Relaxed structures: P41212 SiO2(001) on Pnma Mg2SiO4(010)

2 cells of SiO2(001) on 1 of Mg2SiO4(010), with [100] along [001]; the film is strained by +2.1% and −4.3% in the plane and −0.2% along its normal. The learned potential PET-MAD placed the film on the substrate, for up to three pairs of terminations. DFT then relaxed up to 6 Å on each side of the interface, with the rest of the substrate held and the rest of the film rigid, and the same atoms of each slab alone.

The interface (28 Mg, 100 O and 36 Si atoms), relaxed in r2SCAN+rVV10:
164
Lattice="4.7394 0 0 0 10.1157 0 0 0 53.76" pbc="T T F"
O 1.062 3.768 7.245
Mg 2.086 5.651 7.391
O 1.823 7.704 7.55
O 1.594 0.414 8.352
O 3.362 4.26 8.508
Si 2.214 9.009 8.506
Mg 2.242 2.263 8.641
Si 0.249 4.173 8.572
O 3.809 9.069 8.633
O 0.855 5.669 8.877
Mg 0.11 7.458 8.967
O 0.948 3.333 9.818
Mg 0.117 0.087 9.885
O 1.416 8.575 9.939
Mg 2.311 5 10.165
O 3.425 1.701 10.253
O 3.618 6.706 10.349
O 1.131 0.96 11.538
Si 2.749 0.947 11.552
Mg 0.035 2.769 11.588
O 3.674 4.487 11.59
O 1.244 5.959 11.62
Si 4.374 5.991 11.606
Mg 2.36 7.91 11.578
O 3.479 9.595 11.569
O 3.432 1.654 12.886
O 3.677 6.712 12.886
Mg 0 0 13.073
Mg 2.37 5.058 13.073
O 1.063 3.404 13.26
O 1.307 8.461 13.26
O 1.316 0.549 14.558
Mg 2.41 2.262 14.558
Si 0.347 4.107 14.558
O 3.471 4.131 14.558
O 1.053 5.607 14.558
Mg 4.699 7.32 14.558
Si 2.022 9.165 14.558
O 3.638 9.189 14.558
O 1.063 3.404 15.857
O 1.307 8.461 15.857
Mg 0 0 16.044
Mg 2.37 5.058 16.044
O 3.432 1.654 16.23
O 3.677 6.712 16.23
O 1.101 0.926 17.529
Si 2.717 0.951 17.529
Mg 0.041 2.796 17.529
O 3.686 4.509 17.529
O 1.268 5.984 17.529
Si 4.392 6.009 17.529
Mg 2.329 7.854 17.529
O 3.423 9.567 17.529
O 3.432 1.654 18.827
O 3.677 6.712 18.827
Mg 0 0 19.014
Mg 2.37 5.058 19.014
O 1.063 3.404 19.201
O 1.307 8.461 19.201
O 1.316 0.549 20.499
Mg 2.41 2.262 20.499
Si 0.347 4.107 20.499
O 3.471 4.131 20.499
O 1.053 5.607 20.499
Mg 4.699 7.32 20.499
Si 2.022 9.165 20.499
O 3.638 9.189 20.499
O 1.063 3.404 21.797
O 1.307 8.461 21.797
Mg 0 0 21.984
Mg 2.37 5.058 21.984
O 3.432 1.654 22.171
O 3.677 6.712 22.171
Si 4.391 5.997 23.439
O 1.108 0.964 23.498
Si 2.72 0.965 23.475
Mg 0.068 2.783 23.488
O 3.702 4.492 23.476
O 1.263 5.979 23.487
Mg 2.295 7.91 23.535
O 3.42 9.59 23.526
O 3.465 1.737 24.723
O 3.652 6.689 24.723
Mg 2.404 5.069 24.965
Mg 4.665 0.101 25.183
O 1.214 8.514 25.224
O 1.092 3.463 25.328
Mg 4.634 7.39 26.24
O 1.435 0.639 26.441
Mg 2.577 2.216 26.409
Si 0.382 4.326 26.508
O 3.506 4.311 26.541
O 1.205 5.747 26.466
O 3.513 9.023 26.492
Si 1.942 9.24 26.532
O 3.918 1.73 27.776
O 1.109 8.499 27.804
O 0.896 3.78 28.004
Mg 2.561 5.37 28.061
O 4.137 6.546 28.133
Si 4.658 2.65 28.792
Si 0.346 7.58 28.905
O 3.449 3.442 29.633
O 1.708 6.963 29.654
O 1 2.192 29.924
O 4.154 8.162 30.102
Si 2.29 2.851 30.648
Si 2.691 7.801 30.709
O 2.135 9.238 31.21
O 1.957 4.242 31.418
O 2.759 1.702 31.685
O 2.717 6.79 31.965
Si 2.692 0.201 32.302
Si 2.677 5.255 32.456
O 4.221 4.911 32.762
O 4.195 9.994 32.774
O 1.822 0.058 33.665
O 1.868 5.088 33.837
Si 0.318 4.744 34.13
Si 0.318 9.802 34.13
O 0.089 3.214 34.589
O 0.089 8.272 34.589
O 4.676 0.685 35.338
O 4.676 5.742 35.338
Si 4.447 2.215 35.796
Si 4.447 7.273 35.796
O 2.904 2.426 36.2
O 2.904 7.483 36.2
O 0.534 2.541 37.144
O 0.534 7.599 37.144
Si 2.078 2.751 37.55
Si 2.078 7.809 37.55
O 2.306 4.282 38.006
O 2.306 9.34 38.006
O 2.46 1.754 38.759
O 2.46 6.812 38.759
Si 2.688 0.222 39.215
Si 2.688 5.28 39.215
O 4.231 0.01 39.62
O 4.231 5.068 39.62
O 1.862 4.955 40.564
O 1.862 10.012 40.564
Si 0.318 4.744 40.968
Si 0.318 9.802 40.968
O 0.089 3.214 41.427
O 0.089 8.272 41.427
O 4.656 0.683 42.174
O 4.656 5.741 42.174
Si 4.409 2.216 42.621
Si 4.409 7.274 42.621
O 2.852 2.418 42.99
O 2.852 7.476 42.99
O 0.482 2.517 43.988
O 0.482 7.575 43.988
Si 2.038 2.7 44.366
Si 2.038 7.757 44.366
O 2.28 4.224 44.844
O 2.28 9.282 44.844
O 2.5 1.658 45.51
O 2.5 6.716 45.51
Si 3.115 0.198 45.745
Si 3.115 5.256 45.745
O 4.37 4.932 46.526
O 4.37 9.99 46.526

The strained slab of P41212 SiO2(001) alone (44 O and 22 Si atoms), relaxed in r2SCAN+rVV10:
66
Lattice="4.7394 0 0 0 10.1157 0 0 0 33.6" pbc="T T F"
O 4.295 2.954 7.284
Si 0.173 3.186 8.644
O 0.223 4.96 8.97
O 1.677 2.704 9.076
O 1.956 7.121 9.236
Si 0.569 6.372 9.412
O 4.131 2.761 10.057
O 4.328 7.393 10.126
Si 2.571 2.785 10.379
Si 2.78 7.68 10.542
O 2.487 9.197 10.907
O 2.216 4.229 11.099
O 2.291 1.63 11.509
O 2.357 6.74 11.78
Si 2.695 0.2 12.091
Si 2.686 5.215 12.252
O 4.231 0.066 12.573
O 4.272 5.115 12.554
O 1.863 9.976 13.442
O 1.906 4.952 13.63
Si 0.327 4.766 13.914
Si 0.327 9.823 13.914
O 0.098 3.236 14.373
O 0.098 8.294 14.373
O 4.684 0.707 15.122
O 4.684 5.764 15.122
Si 4.455 2.237 15.581
Si 4.455 7.295 15.581
O 2.912 2.447 15.985
O 2.912 7.505 15.985
O 0.543 2.563 16.928
O 0.543 7.62 16.928
Si 2.086 2.773 17.334
Si 2.086 7.831 17.334
O 2.314 4.304 17.79
O 2.314 9.362 17.79
O 2.468 1.776 18.543
O 2.468 6.833 18.543
Si 2.696 0.244 18.999
Si 2.696 5.302 18.999
O 4.239 0.032 19.404
O 4.239 5.09 19.404
O 1.87 4.976 20.349
O 1.87 10.034 20.349
Si 0.327 4.766 20.752
Si 0.327 9.823 20.752
O 0.098 3.236 21.211
O 0.098 8.294 21.211
O 4.665 0.705 21.958
O 4.665 5.763 21.958
Si 4.418 2.238 22.405
Si 4.418 7.296 22.405
O 2.86 2.439 22.774
O 2.86 7.497 22.774
O 0.491 2.539 23.772
O 0.491 7.597 23.772
Si 2.046 2.721 24.15
Si 2.046 7.779 24.15
O 2.289 4.245 24.629
O 2.289 9.303 24.629
O 2.509 1.68 25.294
O 2.509 6.738 25.294
Si 3.123 0.22 25.529
Si 3.123 5.278 25.529
O 4.378 4.954 26.31
O 4.378 10.011 26.31

The interface (28 Mg, 100 O and 36 Si atoms), relaxed in r2SCAN+rVV10:
164
Lattice="4.7394 0 0 0 10.1157 0 0 0 53.76" pbc="T T F"
O 1.062 3.768 7.073
Mg 2.086 5.651 7.219
O 1.823 7.704 7.378
O 1.594 0.414 8.18
O 3.362 4.26 8.336
Si 2.214 9.009 8.334
Si 0.249 4.173 8.4
Mg 2.242 2.263 8.469
O 3.809 9.069 8.461
O 0.855 5.669 8.705
Mg 0.11 7.458 8.795
O 0.948 3.333 9.645
Mg 0.117 0.087 9.713
O 1.416 8.575 9.766
Mg 2.311 5 9.993
O 3.425 1.701 10.081
O 3.618 6.706 10.177
Si 2.749 0.947 11.38
O 1.131 0.96 11.366
Mg 0.035 2.769 11.416
O 3.674 4.487 11.418
O 1.244 5.959 11.448
Si 4.374 5.991 11.434
Mg 2.36 7.91 11.406
O 3.479 9.595 11.396
O 3.432 1.654 12.714
O 3.677 6.712 12.714
Mg 0 0 12.901
Mg 2.37 5.058 12.901
O 1.063 3.404 13.088
O 1.307 8.461 13.088
O 1.316 0.549 14.386
Mg 2.41 2.262 14.386
Si 0.347 4.107 14.386
O 3.471 4.131 14.386
O 1.053 5.607 14.386
Mg 4.699 7.32 14.386
Si 2.022 9.165 14.386
O 3.638 9.189 14.386
O 1.063 3.404 15.684
O 1.307 8.461 15.684
Mg 0 0 15.871
Mg 2.37 5.058 15.871
O 3.432 1.654 16.058
O 3.677 6.712 16.058
O 1.101 0.926 17.356
Si 2.717 0.951 17.356
Mg 0.041 2.796 17.356
O 3.686 4.509 17.356
O 1.268 5.984 17.356
Si 4.392 6.009 17.356
Mg 2.329 7.854 17.356
O 3.423 9.567 17.356
O 3.432 1.654 18.655
O 3.677 6.712 18.655
Mg 0 0 18.841
Mg 2.37 5.058 18.841
O 1.063 3.404 19.028
O 1.307 8.461 19.028
O 1.316 0.549 20.327
Mg 2.41 2.262 20.327
Si 0.347 4.107 20.327
O 3.471 4.131 20.327
O 1.053 5.607 20.327
Mg 4.699 7.32 20.327
Si 2.022 9.165 20.327
O 3.638 9.189 20.327
O 1.063 3.404 21.625
O 1.307 8.461 21.625
Mg 0 0 21.812
Mg 2.37 5.058 21.812
O 3.432 1.654 21.999
O 3.677 6.712 21.999
O 1.111 0.964 23.329
Si 2.724 0.965 23.305
Mg 0.069 2.782 23.317
O 3.7 4.49 23.306
O 1.26 5.975 23.316
Si 4.388 5.994 23.267
Mg 2.297 7.911 23.363
O 3.423 9.591 23.357
O 3.469 1.742 24.547
O 3.645 6.688 24.547
Mg 2.396 5.062 24.794
Mg 4.677 0.118 25.023
O 1.226 8.517 25.06
O 1.087 3.455 25.181
Mg 4.636 7.394 26.05
Mg 2.594 2.227 26.237
O 1.46 0.643 26.273
O 1.192 5.747 26.286
O 3.531 9.029 26.319
Si 0.374 4.319 26.361
O 3.497 4.317 26.38
Si 1.96 9.243 26.364
O 3.976 1.755 27.559
O 1.134 8.507 27.647
O 0.9 3.809 27.871
Mg 2.526 5.421 27.853
O 4.12 6.568 27.923
Si 4.721 2.607 28.633
Si 0.35 7.57 28.712
O 1.685 6.87 29.431
O 3.528 3.277 29.578
O 1.092 2.079 29.698
O 4.146 8.125 29.919
Si 2.442 2.465 30.499
Si 2.797 7.449 30.538
O 2.922 1.042 31.117
O 3.065 6.049 31.298
O 2.243 8.588 31.529
O 2.24 3.497 31.73
Si 2.322 10.082 32.174
Si 2.33 4.999 32.296
O 0.813 0.272 32.636
O 0.799 5.364 32.631
O 3.184 0.065 33.546
O 3.153 5.123 33.678
Si 4.69 0.448 33.995
Si 4.69 5.505 33.995
O 0.179 1.977 34.454
O 0.179 7.035 34.454
O 0.333 4.507 35.203
O 0.333 9.565 35.203
Si 0.561 2.976 35.661
Si 0.561 8.034 35.661
O 2.104 2.766 36.066
O 2.104 7.824 36.066
O 4.474 2.651 37.009
O 4.474 7.708 37.009
Si 2.93 2.44 37.415
Si 2.93 7.498 37.415
O 2.702 0.909 37.871
O 2.702 5.967 37.871
O 2.548 3.438 38.624
O 2.548 8.495 38.624
Si 2.321 4.969 39.08
Si 2.321 10.027 39.08
O 0.777 0.123 39.485
O 0.777 5.181 39.485
O 3.146 0.237 40.429
O 3.146 5.295 40.429
Si 4.69 0.448 40.833
Si 4.69 5.505 40.833
O 0.179 1.977 41.292
O 0.179 7.035 41.292
O 0.327 4.505 42.042
O 0.327 9.562 42.042
Si 0.591 2.976 42.49
Si 0.591 8.034 42.49
O 2.145 2.796 42.878
O 2.145 7.854 42.878
O 4.517 2.635 43.845
O 4.517 7.693 43.845
Si 2.956 2.515 44.247
Si 2.956 7.573 44.247
O 2.599 1.033 44.779
O 2.599 6.091 44.779
O 2.641 3.605 45.398
O 2.641 8.662 45.398
Si 3.294 5.024 45.768
Si 3.294 10.082 45.768
O 4.456 0.255 46.688
O 4.456 5.313 46.688

The strained slab of P41212 SiO2(001) alone (44 O and 22 Si atoms), relaxed in r2SCAN+rVV10:
66
Lattice="4.7394 0 0 0 10.1157 0 0 0 33.6" pbc="T T F"
O 0.104 7.889 7.283
Si 0.703 8.354 8.589
O 0.647 10.096 8.842
O 2.23 2.395 8.926
O 2.27 8.114 9.03
Si 1.129 1.303 9.456
O 4.697 7.858 10.032
O 4.697 2.194 10.159
Si 3.137 2.47 10.277
Si 3.135 7.63 10.254
O 2.343 1.016 10.791
O 2.779 6.116 10.759
O 2.75 3.594 11.326
O 2.738 8.548 11.588
Si 2.366 5.086 11.895
Si 2.284 9.978 12.032
O 0.812 5.143 12.356
O 0.72 10.112 12.366
O 3.118 0.397 13.296
O 3.151 5.299 13.298
Si 4.693 0.441 13.698
Si 4.693 5.499 13.698
O 0.183 1.971 14.157
O 0.183 7.029 14.157
O 0.336 4.5 14.906
O 0.336 9.558 14.906
Si 0.565 2.97 15.365
Si 0.565 8.028 15.365
O 2.108 2.76 15.769
O 2.108 7.817 15.769
O 4.477 2.644 16.713
O 4.477 7.702 16.713
Si 2.934 2.434 17.118
Si 2.934 7.492 17.118
O 2.706 0.903 17.575
O 2.706 5.96 17.575
O 2.552 3.431 18.328
O 2.552 8.489 18.328
Si 2.324 4.963 18.784
Si 2.324 10.021 18.784
O 0.781 0.117 19.188
O 0.781 5.175 19.188
O 3.15 0.231 20.133
O 3.15 5.288 20.133
Si 4.693 0.441 20.536
Si 4.693 5.499 20.536
O 0.183 1.971 20.995
O 0.183 7.029 20.995
O 0.331 4.498 21.746
O 0.331 9.556 21.746
Si 0.595 2.97 22.193
Si 0.595 8.028 22.193
O 2.148 2.79 22.581
O 2.148 7.848 22.581
O 4.521 2.629 23.549
O 4.521 7.687 23.549
Si 2.96 2.509 23.95
Si 2.96 7.567 23.95
O 2.603 1.026 24.482
O 2.603 6.084 24.482
O 2.645 3.599 25.101
O 2.645 8.656 25.101
Si 3.297 5.018 25.472
Si 3.297 10.075 25.472
O 4.459 0.249 26.392
O 4.459 5.306 26.392
